Relaxed structures: Ibam Ti6Ge5(110) on Pnma NiSi(001)

2 cells of Ti6Ge5(110) on 6 of NiSi(001), with [1-11] along [010]; the film is strained by +5.0% and +0.4% in the plane and −1.4% along its normal. The learned potential PET-MAD placed the film on the substrate, for up to three pairs of terminations. DFT then relaxed up to 6 Å on each side of the interface, with the rest of the substrate held and the rest of the film rigid, and the same atoms of each slab alone.

The interface (40 Ge, 60 Ni, 60 Si and 48 Ti atoms), relaxed in r2SCAN+rVV10:
208
Lattice="-9.9855 0 0 -3.3285 -10.218 0 0 0 40.32" pbc="T T F"
Si -10.816 -9.282 6.576
Si -7.488 -9.282 6.576
Si -4.159 -9.282 6.576
Si -10.816 -4.173 6.576
Si -7.488 -4.173 6.576
Si -4.159 -4.173 6.576
Ni -12.482 -7.796 6.993
Ni -9.154 -7.796 6.993
Ni -5.825 -7.796 6.993
Ni -9.154 -2.687 6.993
Ni -5.825 -2.687 6.993
Ni -2.497 -2.687 6.993
Ni -9.153 -5.196 7.655
Ni -5.824 -5.196 7.655
Ni -2.496 -5.196 7.655
Ni -9.153 -0.087 7.655
Ni -5.824 -0.087 7.655
Ni -2.496 -0.087 7.655
Si -10.818 -6.755 8.13
Si -7.489 -6.755 8.13
Si -4.161 -6.755 8.13
Si -7.489 -1.646 8.13
Si -4.161 -1.646 8.13
Si -0.832 -1.646 8.13
Si -12.482 -8.606 9.148
Si -9.153 -8.606 9.148
Si -5.825 -8.606 9.148
Si -9.153 -3.497 9.148
Si -5.825 -3.497 9.148
Si -2.496 -3.497 9.148
Ni -10.818 -10.194 9.703
Ni -7.489 -10.194 9.703
Ni -4.161 -10.194 9.703
Ni -10.818 -5.085 9.703
Ni -7.489 -5.085 9.703
Ni -4.161 -5.085 9.703
Ni -10.818 -7.619 10.363
Ni -7.489 -7.619 10.363
Ni -4.161 -7.619 10.363
Ni -7.489 -2.51 10.363
Ni -4.161 -2.51 10.363
Ni -0.832 -2.51 10.363
Si -9.153 -6.025 10.96
Si -5.824 -6.025 10.96
Si -2.496 -6.025 10.96
Si -9.153 -0.916 10.96
Si -5.824 -0.916 10.96
Si -2.496 -0.916 10.96
Si -10.818 -9.304 11.875
Si -7.489 -9.304 11.875
Si -4.161 -9.304 11.875
Si -10.818 -4.195 11.875
Si -7.489 -4.195 11.875
Si -4.161 -4.195 11.875
Ni -12.482 -7.705 12.463
Ni -9.153 -7.705 12.463
Ni -5.825 -7.705 12.463
Ni -9.153 -2.595 12.463
Ni -5.825 -2.595 12.463
Ni -2.496 -2.595 12.463
Ni -9.153 -5.15 13.146
Ni -5.825 -5.15 13.146
Ni -2.496 -5.15 13.146
Ni -9.153 -0.041 13.146
Ni -5.825 -0.041 13.146
Ni -2.496 -0.041 13.146
Si -10.818 -6.749 13.734
Si -7.489 -6.749 13.734
Si -4.161 -6.749 13.734
Si -7.489 -1.64 13.734
Si -4.161 -1.64 13.734
Si -0.832 -1.64 13.734
Si -9.186 -3.458 14.618
Si -12.46 -8.58 14.654
Si -9.159 -8.589 14.68
Si -5.867 -8.585 14.665
Si -2.474 -3.463 14.664
Si -5.823 -3.449 14.678
Ni -4.186 -10.161 15.16
Ni -7.493 -5.087 15.172
Ni -10.811 -10.17 15.291
Ni -7.526 -10.206 15.322
Ni -10.754 -5.08 15.251
Ni -4.144 -5.039 15.261
Ni -7.549 -2.479 15.846
Ni -4.137 -7.524 15.893
Ni -0.825 -2.517 15.943
Ni -7.499 -7.747 16.015
Ni -10.832 -7.641 15.969
Ni -4.147 -2.483 15.971
Si -9.101 -6.148 16.533
Si -5.839 -6.089 16.491
Si -2.428 -5.958 16.527
Si -5.889 -1.001 16.548
Si -9.189 -0.854 16.541
Si -2.504 -0.887 16.568
Si -4.248 -9.258 17.182
Si -7.466 -4.235 17.221
Si -4.115 -4.256 17.444
Si -10.595 -4.228 17.439
Si -10.963 -9.275 17.587
Si -7.406 -9.334 17.849
Ni -9.059 -2.688 17.84
Ni -2.515 -7.511 18.146
Ni -2.654 -2.541 18.095
Ni -9.205 -7.784 18.161
Ni -5.405 -7.639 18.248
Si -4.845 -2.107 18.453
Ni -5.952 -5.154 18.578
Ni -12.889 -9.916 18.702
Ni -8.81 -5.268 18.723
Ni -2.238 -4.957 18.706
Ni -6.026 -0.236 18.702
Ni -5.49 -10.214 18.792
Ni -6.873 -2.85 18.93
Si -0.723 -1.701 18.95
Si -7.306 -6.981 19.176
Si -4.007 -6.071 19.199
Si -10.667 -6.46 19.334
Si -8.27 -1.233 19.498
Ge -3.765 -8.309 20.278
Ge -2.11 -3.262 20.37
Ti -11.198 -8.897 20.459
Ti -4.627 -3.801 20.508
Ti -9.577 -3.544 20.499
Ge -8.765 -9.427 20.634
Ge -7.215 -4.52 20.555
Ti -3.772 -1.151 20.578
Ti -6.297 -8.849 20.865
Ti -5.508 -6.391 21.079
Ti -8.834 -6.792 21.197
Ti -2.246 -5.916 21.299
Ti -0.374 -0.643 21.267
Ti -6.844 -1.658 21.393
Ti -3.504 -8.234 22.815
Ge -10.011 -5.015 22.821
Ge -2.624 -0.312 22.833
Ge -11.539 -10.156 22.871
Ge -10.766 -7.619 22.88
Ge -4.239 -5.089 22.877
Ti -2.206 -3.121 22.856
Ge -9.052 -2.471 22.881
Ge -4.915 -2.286 22.916
Ge -6.902 -7.347 23.011
Ti -7.126 -4.494 23.121
Ti -8.695 -9.559 23.181
Ti -0.517 -0.684 24.249
Ti -2.212 -5.825 24.266
Ti -8.736 -6.772 24.715
Ti -6.942 -1.667 24.672
Ti -6.22 -8.903 25.027
Ti -5.387 -6.318 24.994
Ti -9.488 -3.783 25.134
Ti -4.555 -3.753 25.117
Ti -3.726 -1.228 25.104
Ti -11.158 -8.912 25.162
Ge -3.651 -8.237 25.31
Ge -1.956 -3.123 25.34
Ge -8.765 -9.556 25.793
Ge -7.101 -4.447 25.793
Ge -10.688 -6.21 26.218
Ge -9.024 -1.101 26.218
Ge -3.483 -5.483 26.65
Ge -1.819 -0.374 26.65
Ge -7.072 -7.245 27.072
Ge -5.408 -2.136 27.072
Ge -12.187 -8.563 27.598
Ge -10.523 -3.454 27.598
Ti -4.668 -7.93 27.695
Ti -3.004 -2.821 27.695
Ti -9.613 -7.922 27.784
Ti -8.786 -5.367 27.778
Ti -7.949 -2.813 27.784
Ti -7.122 -0.259 27.778
Ti -7.192 -10.041 28.168
Ti -5.528 -4.932 28.168
Ti -1.967 -5.881 28.582
Ti -0.303 -0.772 28.582
Ti -7.071 -7.242 29.75
Ti -5.407 -2.133 29.75
Ge -9.177 -9.478 29.869
Ge -7.512 -4.369 29.869
Ge -5.006 -9.184 29.978
Ge -4.179 -6.673 29.972
Ge -9.946 -6.423 30.038
Ge -3.341 -4.074 29.978
Ge -2.515 -1.564 29.972
Ge -8.281 -1.314 30.038
Ti -12.091 -8.629 30.074
Ti -10.426 -3.52 30.074
Ti -7.158 -9.961 31.348
Ti -5.494 -4.853 31.348
Ti -2.106 -5.849 31.681
Ti -0.442 -0.74 31.681
Ti -9.495 -8.029 32.089
Ti -8.654 -5.38 32.081
Ti -7.831 -2.92 32.089
Ti -6.99 -0.271 32.081
Ti -4.531 -7.936 32.311
Ti -2.866 -2.827 32.311
Ge -7 -7.326 32.408
Ge -5.336 -2.217 32.408
Ge -12.031 -8.58 32.638
Ge -10.367 -3.471 32.638
Ge -3.98 -5.344 33.417
Ge -2.316 -0.235 33.417
Ge -6.497 -5.136 33.807
Ge -4.833 -0.027 33.807

The strained slab of Ibam Ti6Ge5(110) alone (40 Ge and 48 Ti atoms), relaxed in r2SCAN+rVV10:
88
Lattice="-9.9855 0 0 -3.3285 -10.218 0 0 0 26.88" pbc="T T F"
Ge -3.776 -8.253 6.639
Ge -2.11 -3.145 6.637
Ge -8.846 -9.52 6.8
Ge -7.183 -4.413 6.8
Ti -11.295 -8.866 7.105
Ti -9.63 -3.758 7.105
Ti -6.323 -8.843 7.281
Ti -5.485 -6.337 7.298
Ti -4.66 -3.733 7.275
Ti -3.82 -1.228 7.291
Ti -8.627 -6.809 7.719
Ti -2.188 -5.815 7.739
Ti -6.96 -1.701 7.721
Ti -0.524 -0.703 7.74
Ge -11.613 -10.187 9.297
Ti -3.685 -8.206 9.266
Ge -10.757 -7.584 9.291
Ge -4.27 -5.277 9.331
Ge -9.951 -5.076 9.298
Ti -2.049 -3.104 9.266
Ge -9.095 -2.475 9.29
Ge -2.61 -0.179 9.331
Ge -6.738 -7.324 9.431
Ge -5.066 -2.216 9.43
Ti -8.705 -9.535 9.528
Ti -7.044 -4.426 9.528
Ti -2.196 -5.814 10.706
Ti -0.532 -0.705 10.705
Ti -8.685 -6.785 11.129
Ti -7.019 -1.676 11.126
Ti -6.222 -8.88 11.521
Ti -5.387 -6.329 11.526
Ti -4.558 -3.77 11.524
Ti -3.724 -1.22 11.53
Ti -11.149 -8.9 11.586
Ti -9.485 -3.79 11.586
Ge -3.633 -8.246 11.765
Ge -1.967 -3.135 11.765
Ge -8.763 -9.556 12.233
Ge -7.098 -4.447 12.233
Ge -10.685 -6.21 12.657
Ge -9.021 -1.101 12.657
Ge -3.48 -5.483 13.089
Ge -1.816 -0.374 13.089
Ge -7.069 -7.245 13.511
Ge -5.405 -2.136 13.511
Ge -12.185 -8.563 14.037
Ge -10.52 -3.454 14.037
Ti -4.665 -7.93 14.134
Ti -3.001 -2.821 14.134
Ti -9.611 -7.922 14.223
Ti -8.784 -5.367 14.217
Ti -7.946 -2.813 14.223
Ti -7.119 -0.258 14.217
Ti -7.189 -10.04 14.607
Ti -5.525 -4.931 14.607
Ti -1.965 -5.881 15.021
Ti -0.3 -0.772 15.021
Ti -7.069 -7.242 16.189
Ti -5.404 -2.133 16.189
Ge -9.174 -9.478 16.308
Ge -7.509 -4.369 16.308
Ge -5.003 -9.183 16.417
Ge -4.176 -6.673 16.411
Ge -3.339 -4.074 16.417
Ge -2.512 -1.564 16.411
Ti -12.088 -8.629 16.514
Ge -9.943 -6.423 16.477
Ti -10.424 -3.52 16.514
Ge -8.279 -1.314 16.477
Ti -7.155 -9.961 17.787
Ti -5.491 -4.852 17.787
Ti -2.103 -5.849 18.12
Ti -0.439 -0.74 18.12
Ti -9.492 -8.029 18.528
Ti -8.651 -5.38 18.52
Ti -7.828 -2.92 18.528
Ti -6.987 -0.271 18.52
Ti -4.528 -7.936 18.75
Ge -6.998 -7.326 18.848
Ti -2.864 -2.827 18.75
Ge -5.333 -2.217 18.848
Ge -12.029 -8.58 19.077
Ge -10.364 -3.471 19.077
Ge -3.977 -5.344 19.856
Ge -2.313 -0.235 19.856
Ge -6.494 -5.136 20.246
Ge -4.83 -0.027 20.246

The interface (40 Ge, 60 Ni, 60 Si and 48 Ti atoms), relaxed in r2SCAN+rVV10:
208
Lattice="-9.9855 0 0 -3.3285 -10.218 0 0 0 40.32" pbc="T T F"
Si -10.816 -9.282 6.577
Si -7.488 -9.282 6.577
Si -4.159 -9.282 6.577
Si -10.816 -4.173 6.577
Si -7.488 -4.173 6.577
Si -4.159 -4.173 6.577
Ni -12.482 -7.796 6.993
Ni -9.154 -7.796 6.993
Ni -5.825 -7.796 6.993
Ni -9.154 -2.687 6.993
Ni -5.825 -2.687 6.993
Ni -2.497 -2.687 6.993
Ni -9.153 -5.196 7.656
Ni -5.824 -5.196 7.656
Ni -2.496 -5.196 7.656
Ni -9.153 -0.087 7.656
Ni -5.824 -0.087 7.656
Ni -2.496 -0.087 7.656
Si -10.818 -6.755 8.131
Si -7.489 -6.755 8.131
Si -4.161 -6.755 8.131
Si -7.489 -1.646 8.131
Si -4.161 -1.646 8.131
Si -0.832 -1.646 8.131
Si -12.482 -8.606 9.148
Si -9.153 -8.606 9.148
Si -5.825 -8.606 9.148
Si -9.153 -3.497 9.148
Si -5.825 -3.497 9.148
Si -2.496 -3.497 9.148
Ni -10.818 -10.194 9.703
Ni -7.489 -10.194 9.703
Ni -4.161 -10.194 9.703
Ni -10.818 -5.085 9.703
Ni -7.489 -5.085 9.703
Ni -4.161 -5.085 9.703
Ni -10.818 -7.619 10.364
Ni -7.489 -7.619 10.364
Ni -4.161 -7.619 10.364
Ni -7.489 -2.51 10.364
Ni -4.161 -2.51 10.364
Ni -0.832 -2.51 10.364
Si -9.153 -6.025 10.96
Si -5.824 -6.025 10.96
Si -2.496 -6.025 10.96
Si -9.153 -0.916 10.96
Si -5.824 -0.916 10.96
Si -2.496 -0.916 10.96
Si -10.818 -9.304 11.875
Si -7.489 -9.304 11.875
Si -4.161 -9.304 11.875
Si -10.818 -4.195 11.875
Si -7.489 -4.195 11.875
Si -4.161 -4.195 11.875
Ni -12.482 -7.705 12.464
Ni -9.153 -7.705 12.464
Ni -5.825 -7.705 12.464
Ni -9.153 -2.595 12.464
Ni -5.825 -2.595 12.464
Ni -2.496 -2.595 12.464
Ni -9.153 -5.15 13.146
Ni -5.825 -5.15 13.146
Ni -2.496 -5.15 13.146
Ni -9.153 -0.041 13.146
Ni -5.825 -0.041 13.146
Ni -2.496 -0.041 13.146
Si -10.818 -6.749 13.735
Si -7.489 -6.749 13.735
Si -4.161 -6.749 13.735
Si -7.489 -1.64 13.735
Si -4.161 -1.64 13.735
Si -0.832 -1.64 13.735
Si -9.134 -8.574 14.63
Si -2.487 -3.462 14.645
Si -12.447 -8.584 14.683
Si -5.816 -8.587 14.659
Si -9.129 -3.48 14.657
Si -5.805 -3.465 14.678
Ni -7.53 -10.204 15.221
Ni -10.838 -5.085 15.2
Ni -10.753 -10.196 15.262
Ni -4.126 -10.168 15.289
Ni -7.426 -5.057 15.317
Ni -4.13 -5.062 15.274
Ni -10.742 -7.662 15.918
Ni -7.482 -7.586 15.877
Ni -4.165 -7.639 15.924
Ni -4.115 -2.534 15.947
Ni -0.806 -2.469 15.879
Ni -7.499 -2.543 15.963
Si -9.141 -5.993 16.498
Si -9.089 -0.889 16.548
Si -2.501 -0.891 16.508
Si -2.493 -6.073 16.563
Si -5.748 -5.97 16.6
Si -5.815 -1.025 16.612
Si -7.592 -9.314 17.318
Si -10.836 -4.22 17.268
Si -10.562 -9.327 17.516
Si -4.247 -9.267 17.521
Si -7.483 -4.168 17.605
Si -3.996 -4.099 17.583
Ni -12.405 -7.899 17.842
Ni -6.011 -7.738 17.933
Ni -8.977 -7.628 18.01
Ni -9.316 -2.623 17.994
Ni -2.243 -2.53 18.052
Ni -5.88 -2.639 18.207
Ni -2.249 -5.15 18.734
Ni -8.891 -0.151 18.712
Ni -2.794 -0.009 18.696
Ni -9.377 -5.112 18.78
Ni -5.593 -5.101 18.81
Ni -5.543 -0.119 18.816
Si -7.426 -6.358 19.142
Si -10.786 -6.959 19.187
Si -0.869 -1.036 19.178
Si -4.009 -1.912 19.348
Si -5.047 -7.161 19.817
Si -7.913 -2.523 19.762
Ge -10.73 -3.379 19.93
Ge -12.579 -8.411 20.092
Ge -3.902 -4.965 20.669
Ge -7.058 -0.439 20.712
Ge -5.379 -9.97 20.949
Ti -7.194 -8.096 21.141
Ge -8.966 -6.168 21.114
Ti -5.697 -2.887 21.075
Ti -11.428 -5.526 21.263
Ti -9.56 -0.575 21.318
Ti -6.442 -5.491 21.41
Ti -4.601 -0.402 21.372
Ti -10.415 -8.315 21.821
Ti -8.908 -3.624 21.938
Ti -2.324 -2.505 21.881
Ti -4.039 -7.673 22.017
Ti -3.878 -4.838 23.305
Ti -5.652 -10.106 23.404
Ge -4.517 -1.995 23.406
Ge -12.506 -9.37 23.496
Ge -8.48 -9.058 23.488
Ge -6.171 -7.102 23.453
Ge -11.816 -6.825 23.515
Ge -10.969 -4.268 23.516
Ge -6.811 -3.891 23.502
Ge -10.088 -1.789 23.518
Ti -7.201 -1.063 23.562
Ti -8.861 -6.144 23.711
Ti -2.427 -2.485 24.844
Ti -4.067 -7.603 24.865
Ti -10.475 -8.55 25.273
Ti -8.799 -3.468 25.315
Ti -7.231 -8.099 25.67
Ti -11.35 -5.547 25.749
Ti -6.4 -5.546 25.662
Ti -5.567 -2.99 25.67
Ti -9.686 -0.438 25.749
Ti -4.736 -0.437 25.662
Ge -5.492 -10.006 25.847
Ge -3.828 -4.897 25.847
Ge -8.946 -6.22 26.374
Ge -7.282 -1.111 26.374
Ge -12.533 -7.984 26.798
Ge -10.869 -2.875 26.798
Ge -5.328 -7.257 27.23
Ge -3.663 -2.148 27.23
Ge -8.917 -9.019 27.653
Ge -7.253 -3.91 27.653
Ge -2.382 -5.228 28.178
Ge -0.718 -0.119 28.178
Ti -6.513 -9.704 28.276
Ti -4.848 -4.595 28.276
Ti -11.458 -9.696 28.365
Ti -10.631 -7.141 28.358
Ti -9.794 -4.587 28.365
Ti -8.967 -2.032 28.358
Ti -7.31 -6.694 28.763
Ti -5.646 -1.585 28.763
Ti -3.847 -7.645 29.171
Ti -2.183 -2.536 29.171
Ti -8.917 -9.037 30.342
Ti -7.253 -3.928 30.342
Ge -9.283 -6.148 30.436
Ge -7.619 -1.039 30.436
Ge -11.767 -8.189 30.535
Ge -10.103 -3.08 30.535
Ge -6.039 -8.429 30.593
Ge -5.224 -5.856 30.608
Ti -2.312 -5.287 30.645
Ge -4.375 -3.32 30.593
Ge -3.56 -0.747 30.608
Ti -0.648 -0.178 30.645
Ti -3.743 -7.642 32.211
Ti -7.43 -6.671 32.164
Ti -2.079 -2.534 32.211
Ti -5.765 -1.562 32.164
Ti -11.379 -9.738 32.586
Ti -10.544 -7.14 32.558
Ti -9.714 -4.629 32.586
Ti -8.88 -2.031 32.558
Ti -6.393 -9.695 32.936
Ti -4.729 -4.586 32.936
Ge -8.899 -9.066 33.018
Ge -7.234 -3.957 33.018
Ge -2.213 -5.231 33.213
Ge -0.548 -0.122 33.213
Ge -5.601 -7.112 33.815
Ge -3.937 -2.003 33.815

The strained slab of Ibam Ti6Ge5(110) alone (40 Ge and 48 Ti atoms), relaxed in r2SCAN+rVV10:
88
Lattice="-9.9855 0 0 -3.3285 -10.218 0 0 0 26.88" pbc="T T F"
Ge -12.074 -8.206 6.506
Ge -10.409 -3.097 6.506
Ge -5.462 -10.095 7.229
Ge -3.797 -4.987 7.228
Ge -8.787 -6.284 7.44
Ge -7.123 -1.175 7.44
Ti -11.27 -5.622 7.474
Ti -9.606 -0.513 7.473
Ti -6.305 -5.592 7.844
Ti -4.641 -0.483 7.846
Ti -7.129 -8.201 7.885
Ti -5.465 -3.091 7.883
Ti -10.288 -8.664 8.291
Ti -3.833 -7.687 8.29
Ti -8.623 -3.555 8.291
Ti -2.169 -2.578 8.29
Ti -5.262 -10.042 9.802
Ti -3.602 -4.934 9.802
Ge -12.412 -9.479 9.855
Ge -5.911 -7.146 9.896
Ge -11.589 -6.903 9.857
Ge -10.748 -4.37 9.855
Ge -4.248 -2.039 9.896
Ge -9.925 -1.795 9.857
Ge -8.399 -9.192 10
Ge -6.733 -4.083 9.999
Ti -8.699 -6.295 10.119
Ti -7.033 -1.186 10.118
Ti -3.833 -7.669 11.273
Ti -2.169 -2.559 11.273
Ti -10.336 -8.628 11.701
Ti -8.672 -3.52 11.701
Ti -7.034 -8.191 12.099
Ti -6.203 -5.637 12.091
Ti -5.37 -3.082 12.099
Ti -4.539 -0.528 12.091
Ti -11.153 -5.638 12.177
Ti -9.489 -0.529 12.177
Ge -5.295 -10.098 12.276
Ge -3.631 -4.989 12.276
Ge -8.749 -6.312 12.803
Ge -7.084 -1.203 12.803
Ge -12.336 -8.075 13.227
Ge -10.672 -2.966 13.227
Ge -5.131 -7.348 13.659
Ge -3.466 -2.239 13.659
Ge -8.72 -9.11 14.081
Ge -7.056 -4.001 14.081
Ge -2.185 -5.319 14.607
Ge -0.521 -0.21 14.607
Ti -6.316 -9.795 14.704
Ti -4.651 -4.686 14.704
Ti -11.261 -9.787 14.793
Ti -10.434 -7.232 14.787
Ti -9.597 -4.678 14.793
Ti -8.77 -2.123 14.787
Ti -7.113 -6.785 15.192
Ti -5.449 -1.676 15.192
Ti -3.65 -7.736 15.599
Ti -1.986 -2.627 15.599
Ti -8.72 -9.129 16.771
Ti -7.056 -4.019 16.771
Ge -9.086 -6.24 16.865
Ge -7.422 -1.131 16.865
Ge -5.842 -8.52 17.022
Ge -11.57 -8.28 16.964
Ge -5.027 -5.947 17.036
Ge -4.178 -3.411 17.022
Ge -9.906 -3.171 16.964
Ge -3.363 -0.838 17.036
Ti -2.115 -5.378 17.073
Ti -0.451 -0.269 17.073
Ti -3.546 -7.734 18.64
Ti -7.232 -6.762 18.593
Ti -1.882 -2.625 18.64
Ti -5.568 -1.653 18.593
Ti -11.182 -9.83 19.015
Ti -10.347 -7.231 18.987
Ti -9.517 -4.721 19.015
Ti -8.683 -2.123 18.987
Ti -6.196 -9.787 19.365
Ge -8.701 -9.158 19.446
Ti -4.532 -4.678 19.365
Ge -7.037 -4.049 19.446
Ge -2.016 -5.322 19.641
Ge -0.351 -0.213 19.641
Ge -5.404 -7.204 20.243
Ge -3.74 -2.095 20.243

The interface (40 Ge, 60 Ni, 60 Si and 48 Ti atoms), relaxed in r2SCAN+rVV10:
208
Lattice="-9.9855 0 0 -3.3285 -10.218 0 0 0 40.32" pbc="T T F"
Si -10.816 -9.282 6.718
Si -7.488 -9.282 6.718
Si -4.159 -9.282 6.718
Si -10.816 -4.173 6.718
Si -7.488 -4.173 6.718
Si -4.159 -4.173 6.718
Ni -12.482 -7.796 7.134
Ni -9.154 -7.796 7.134
Ni -5.825 -7.796 7.134
Ni -9.154 -2.687 7.134
Ni -5.825 -2.687 7.134
Ni -2.497 -2.687 7.134
Ni -9.153 -5.196 7.797
Ni -5.824 -5.196 7.797
Ni -2.496 -5.196 7.797
Ni -9.153 -0.087 7.797
Ni -5.824 -0.087 7.797
Ni -2.496 -0.087 7.797
Si -10.818 -6.755 8.272
Si -7.489 -6.755 8.272
Si -4.161 -6.755 8.272
Si -7.489 -1.646 8.272
Si -4.161 -1.646 8.272
Si -0.832 -1.646 8.272
Si -12.482 -8.606 9.289
Si -9.153 -8.606 9.289
Si -5.825 -8.606 9.289
Si -9.153 -3.497 9.289
Si -5.825 -3.497 9.289
Si -2.496 -3.497 9.289
Ni -10.818 -10.194 9.844
Ni -7.489 -10.194 9.844
Ni -4.161 -10.194 9.844
Ni -10.818 -5.085 9.844
Ni -7.489 -5.085 9.844
Ni -4.161 -5.085 9.844
Ni -10.818 -7.619 10.505
Ni -7.489 -7.619 10.505
Ni -4.161 -7.619 10.505
Ni -7.489 -2.51 10.505
Ni -4.161 -2.51 10.505
Ni -0.832 -2.51 10.505
Si -9.153 -6.025 11.102
Si -5.824 -6.025 11.102
Si -2.496 -6.025 11.102
Si -9.153 -0.916 11.102
Si -5.824 -0.916 11.102
Si -2.496 -0.916 11.102
Si -10.818 -9.304 12.016
Si -7.489 -9.304 12.016
Si -4.161 -9.304 12.016
Si -10.818 -4.195 12.016
Si -7.489 -4.195 12.016
Si -4.161 -4.195 12.016
Ni -12.482 -7.705 12.605
Ni -9.153 -7.705 12.605
Ni -5.825 -7.705 12.605
Ni -9.153 -2.595 12.605
Ni -5.825 -2.595 12.605
Ni -2.496 -2.595 12.605
Ni -9.153 -5.15 13.287
Ni -5.825 -5.15 13.287
Ni -2.496 -5.15 13.287
Ni -9.153 -0.041 13.287
Ni -5.825 -0.041 13.287
Ni -2.496 -0.041 13.287
Si -10.818 -6.749 13.876
Si -7.489 -6.749 13.876
Si -4.161 -6.749 13.876
Si -7.489 -1.64 13.876
Si -4.161 -1.64 13.876
Si -0.832 -1.64 13.876
Si -12.49 -8.58 14.797
Si -9.147 -8.568 14.796
Si -5.821 -8.588 14.807
Si -9.157 -3.475 14.803
Si -5.81 -3.459 14.798
Si -2.514 -3.48 14.785
Ni -10.803 -10.176 15.334
Ni -7.508 -10.187 15.411
Ni -4.153 -10.189 15.397
Ni -10.815 -5.067 15.384
Ni -7.447 -5.059 15.409
Ni -4.211 -5.076 15.402
Ni -10.819 -7.567 16.026
Ni -7.479 -7.64 16.062
Ni -4.165 -7.642 16.083
Ni -7.487 -2.543 16.053
Ni -4.123 -2.524 16.084
Ni -0.872 -2.524 16.069
Si -2.539 -5.981 16.648
Si -9.132 -0.999 16.614
Si -9.103 -5.995 16.666
Si -5.847 -6.043 16.727
Si -5.845 -0.956 16.656
Si -2.502 -0.921 16.662
Si -10.756 -9.225 17.447
Si -10.826 -4.251 17.517
Si -7.623 -9.325 17.645
Si -4.035 -9.339 17.618
Si -4.2 -4.197 17.637
Si -7.429 -4.12 17.678
Ni -12.448 -7.667 18.083
Ni -9.116 -7.655 18.149
Ni -5.915 -7.742 18.183
Ni -5.732 -2.57 18.18
Ni -9.258 -2.646 18.275
Ni -2.414 -2.592 18.274
Ni -8.79 -0.206 18.724
Ni -2.502 -0.007 18.737
Ni -5.869 -5.263 18.91
Ni -9.096 -5.154 18.896
Ni -2.517 -5.133 18.934
Ni -6.14 -0.093 18.889
Si -0.74 -1.174 19.344
Si -4.12 -6.835 19.441
Si -4.259 -1.197 19.389
Si -10.746 -6.719 19.465
Si -7.404 -1.939 19.579
Si -7.666 -6.886 19.778
Ge -10.726 -3.719 20.027
Ge -12.273 -8.7 20.193
Ge -5.719 -8.494 20.4
Ge -3.477 -3.221 20.456
Ge -6.96 -4.764 21.053
Ge -8.662 -9.921 21.196
Ge -2.135 -6.045 21.513
Ti -2.865 -0.527 21.55
Ti -9.485 -5.518 21.635
Ti -4.544 -5.374 21.55
Ti -8.75 -2.936 21.602
Ti -7.873 -0.345 21.584
Ti -10.357 -7.997 21.749
Ge -0.413 -0.929 21.66
Ti -3.739 -8.343 22.238
Ti -5.44 -2.453 22.171
Ti -7.213 -7.569 22.297
Ti -1.901 -3.4 22.453
Ti -8.701 -9.974 23.748
Ti -7.03 -4.766 23.698
Ge -5.775 -9.322 23.846
Ge -9.253 -6.934 23.85
Ge -4.994 -6.718 23.839
Ge -7.596 -1.886 23.769
Ge -11.669 -9.04 23.883
Ge -4.085 -4.193 23.875
Ge -9.865 -3.97 23.911
Ge -3.296 -1.665 23.882
Ti -11.964 -6.114 24.085
Ti -0.411 -1.067 24.148
Ti -7.19 -7.521 25.236
Ti -5.542 -2.406 25.216
Ti -3.62 -8.469 25.664
Ti -1.956 -3.36 25.664
Ti -9.523 -5.481 26.047
Ti -7.858 -0.372 26.047
Ti -10.353 -8.034 26.055
Ti -4.487 -5.481 26.133
Ti -8.689 -2.925 26.055
Ti -2.823 -0.372 26.133
Ge -8.615 -9.941 26.232
Ge -6.951 -4.832 26.232
Ge -2.083 -6.155 26.758
Ge -0.419 -1.046 26.758
Ge -5.67 -7.918 27.183
Ge -4.006 -2.809 27.183
Ge -8.45 -7.192 27.615
Ge -6.786 -2.083 27.615
Ge -12.039 -8.953 28.037
Ge -10.375 -3.844 28.037
Ge -5.505 -5.162 28.563
Ge -3.841 -0.053 28.563
Ti -9.635 -9.638 28.66
Ti -4.582 -9.64 28.736
Ti -3.753 -7.076 28.732
Ti -7.971 -4.529 28.66
Ti -2.917 -4.531 28.736
Ti -2.089 -1.967 28.732
Ti -10.456 -6.616 29.116
Ti -8.792 -1.507 29.116
Ti -6.944 -7.586 29.544
Ti -5.279 -2.477 29.544
Ti -12.076 -8.971 30.746
Ti -10.411 -3.862 30.746
Ge -2.412 -6.084 30.827
Ge -0.747 -0.975 30.827
Ge -4.895 -8.128 30.93
Ge -3.231 -3.019 30.93
Ge -9.173 -8.329 30.95
Ge -8.374 -5.82 30.961
Ti -5.398 -5.217 31.038
Ge -7.509 -3.22 30.95
Ge -6.71 -0.711 30.961
Ti -3.733 -0.108 31.038
Ti -6.959 -7.596 32.5
Ti -10.508 -6.581 32.519
Ti -5.295 -2.486 32.5
Ti -8.844 -1.472 32.519
Ti -4.491 -9.679 32.986
Ti -3.653 -7.084 32.957
Ti -2.827 -4.57 32.986
Ti -1.989 -1.975 32.957
Ti -9.498 -9.652 33.152
Ti -7.834 -4.543 33.152
Ge -11.958 -9.024 33.503
Ge -10.293 -3.916 33.503
Ge -5.382 -5.158 33.66
Ge -3.717 -0.049 33.66
